Relaxed structures from a DFT study of these cases:
- bulk wurtzite GaN; stress-free
- bulk fcc Cu; stress-free
- a shorted capacitor of wurtzite GaN (0001) between Cu(111) electrodes; 8 cation planes thick, fcc Cu strained to fit the film, abrupt single-domain model

They can include metastable forms, forms that only their symmetry keeps from distorting, and reference structures, such as a clean host or a free molecule. Many lattices were held, and may come from another functional. Learned potentials proposed many of the starting structures, and made any amorphous part.

A periodic stack of film and electrode (60 Cu, 56 Ga and 56 N atoms), relaxed in r2SCAN+rVV10 with its third lattice vector free:
172
Lattice="-1.5906 8.2652 0 -7.9532 2.7551 0 0.0489 -2.9235 31.4996" pbc="T T T"
Ga -4.861 2.788 0.041
Ga -1.678 2.789 0.018
Ga -3.271 5.547 -0.002
Ga -8.046 8.297 0.005
Ga -4.862 8.298 0.018
N -6.454 5.545 1.944
N -0.091 0.025 1.952
N -4.863 2.787 1.993
N -1.673 2.786 1.971
N -3.269 5.549 1.954
N -8.051 8.292 1.959
N -4.86 8.289 1.972
Ga -1.678 0.945 2.601
Ga -6.458 3.707 2.596
Ga -3.267 3.71 2.599
Ga -8.041 6.459 2.603
Ga -4.862 6.454 2.601
Ga -1.682 6.46 2.602
Ga -6.455 9.21 2.601
N -6.456 3.706 4.548
N -1.681 0.948 4.551
N -3.269 3.706 4.551
N -8.041 6.458 4.552
N -4.863 6.455 4.55
N -1.682 6.459 4.551
N -6.455 9.21 4.552
Ga -0.09 0.032 5.188
Ga -4.862 2.786 5.184
Ga -1.681 2.785 5.189
Ga -6.451 5.539 5.193
Ga -3.271 5.54 5.192
Ga -8.046 8.294 5.19
Ga -4.863 8.293 5.187
N -8.045 2.786 7.138
N -4.865 2.786 7.135
N -1.683 2.785 7.139
N -6.455 5.542 7.141
N -3.275 5.541 7.14
N -8.048 8.296 7.139
N -4.864 8.295 7.137
Ga -1.682 0.947 7.777
Ga -6.455 3.705 7.777
Ga -3.274 3.703 7.778
Ga -8.047 6.459 7.778
Ga -4.865 6.46 7.78
Ga -1.685 6.46 7.777
Ga -6.456 9.213 7.773
N -4.865 0.952 9.724
N -1.683 0.951 9.727
N -6.456 3.706 9.727
N -3.275 3.707 9.728
N -8.047 6.462 9.727
N -4.865 6.462 9.729
N -1.684 6.46 9.727
Ga -8.046 2.786 10.365
Ga -4.865 2.788 10.366
Ga -1.684 2.788 10.366
Ga -6.457 5.544 10.365
Ga -3.275 5.543 10.368
Ga -8.044 8.299 10.364
Ga -4.866 8.301 10.365
N -3.279 0.036 12.315
N -8.05 2.789 12.315
N -4.869 2.788 12.316
N -1.686 2.79 12.316
N -6.459 5.544 12.315
N -3.277 5.545 12.317
N -8.047 8.3 12.315
Ga -4.869 0.953 12.96
Ga -1.688 0.952 12.953
Ga -6.46 3.707 12.955
Ga -3.279 3.707 12.952
Ga -8.049 6.464 12.954
Ga -4.869 6.465 12.952
Ga -1.684 6.463 12.955
N -4.871 0.955 14.915
N -1.69 0.952 14.904
N -6.46 3.709 14.905
N -3.282 3.709 14.902
N -8.053 6.468 14.905
N -4.873 6.467 14.902
N -1.688 6.465 14.905
Ga -8.051 2.792 15.544
Ga -1.69 2.79 15.537
Ga -6.463 5.547 15.541
Ga -3.282 5.547 15.533
Ga -3.278 0.036 15.553
Ga -4.87 2.794 15.553
Ga -8.055 8.302 15.555
N -3.277 0.031 17.51
N -8.046 2.795 17.493
N -4.871 2.794 17.511
N -1.694 2.783 17.484
N -3.284 5.548 17.481
N -6.469 5.551 17.489
N -8.062 8.299 17.514
Ga -4.872 0.95 18.183
Ga -1.678 0.951 18.196
Ga -6.461 3.725 18.2
Ga -3.269 3.715 18.18
Ga -4.877 6.45 18.186
Ga -8.07 6.452 18.198
Ga -1.708 6.476 18.187
Cu -3.355 5.598 20.32
Cu -0.967 -0.376 20.425
Cu -1.768 3.76 20.405
Cu -8.13 4.679 20.374
Cu -5.744 5.141 20.408
Cu -2.566 1.45 20.508
Cu -6.526 2.85 20.543
Cu -4.147 3.296 20.495
Cu -7.342 6.98 20.532
Cu -4.957 7.426 20.518
Cu -8.922 8.822 20.533
Cu -4.945 1.002 20.634
Cu -2.019 -1.285 22.589
Cu -1.225 1.004 22.57
Cu -7.59 1.935 22.621
Cu -2.833 2.845 22.591
Cu -6.806 4.251 22.587
Cu -4.423 4.708 22.568
Cu -2.041 5.14 22.571
Cu -8.409 6.058 22.576
Cu -6.012 6.536 22.635
Cu -6.012 0.093 22.672
Cu -3.611 0.548 22.676
Cu -5.21 2.409 22.663
Cu -0.705 -1.754 24.698
Cu -2.294 0.076 24.745
Cu -6.264 1.469 24.748
Cu -1.509 2.37 24.685
Cu -7.864 3.303 24.714
Cu -5.483 3.782 24.72
Cu -3.102 4.221 24.672
Cu -7.078 5.607 24.728
Cu -4.69 6.066 24.723
Cu -8.662 7.428 24.706
Cu -4.683 -0.37 24.797
Cu -3.889 1.92 24.751
Cu -0.98 -0.374 26.843
Cu -7.334 0.562 26.797
Cu -2.553 1.459 26.846
Cu -6.534 2.863 26.821
Cu -4.15 3.312 26.803
Cu -1.772 3.77 26.756
Cu -8.14 4.699 26.828
Cu -3.384 5.604 26.798
Cu -3.366 -0.826 26.934
Cu -4.94 1.022 26.913
Cu -5.764 5.161 26.859
Cu -7.349 7.002 26.9
Cu -2.784 2.871 28.849
Cu -2.053 5.152 28.799
Cu -7.587 1.934 28.883
Cu -6.855 4.232 28.933
Cu -4.447 4.652 28.91
Cu -8.454 6.115 28.937
Cu -2.023 -1.359 28.982
Cu -6.028 0.178 28.984
Cu -3.564 0.574 28.994
Cu -1.201 0.989 28.952
Cu -5.175 2.445 28.958
Cu -6.071 6.52 28.995
N -7.998 3.546 30.8
N -4.809 3.538 30.808
N -1.631 3.535 30.781
N -1.636 -1.969 30.875
N -6.405 0.774 30.879
N -3.226 0.782 30.931
N -6.401 6.294 30.933
Ga -6.409 2.62 31.485
Ga -1.634 5.368 31.492
